Relaxed crystal structures

Fe5Sn2B (I4/mcm), relaxed in r2SCAN:
{"group": "I4/mcm", "cell": {"a": 9.905, "c": 4.482}, "sites": [["Fe", "4b", 0, 0.5, 0.25], ["Fe", "16k", 0.0634, 0.1771, 0], ["Sn", "8h", 0.167, 0.667, 0], ["B", "4a", 0, 0, 0.25]]}

V5Ge2B (I4/mcm), relaxed in r2SCAN:
{"group": "I4/mcm", "cell": {"a": 9.384, "c": 4.506}, "sites": [["V", "4b", 0, 0.5, 0.25], ["V", "16k", 0.0687, 0.202, 0], ["Ge", "8h", 0.1672, 0.6672, 0], ["B", "4a", 0, 0, 0.25]]}

Fe5Al2B (I4/mcm), relaxed in r2SCAN:
{"group": "I4/mcm", "cell": {"a": 9.117, "c": 4.373}, "sites": [["Fe", "4b", 0, 0.5, 0.25], ["Fe", "16k", 0.066, 0.1999, 0], ["Al", "8h", 0.1702, 0.6702, 0], ["B", "4a", 0, 0, 0.25]]}
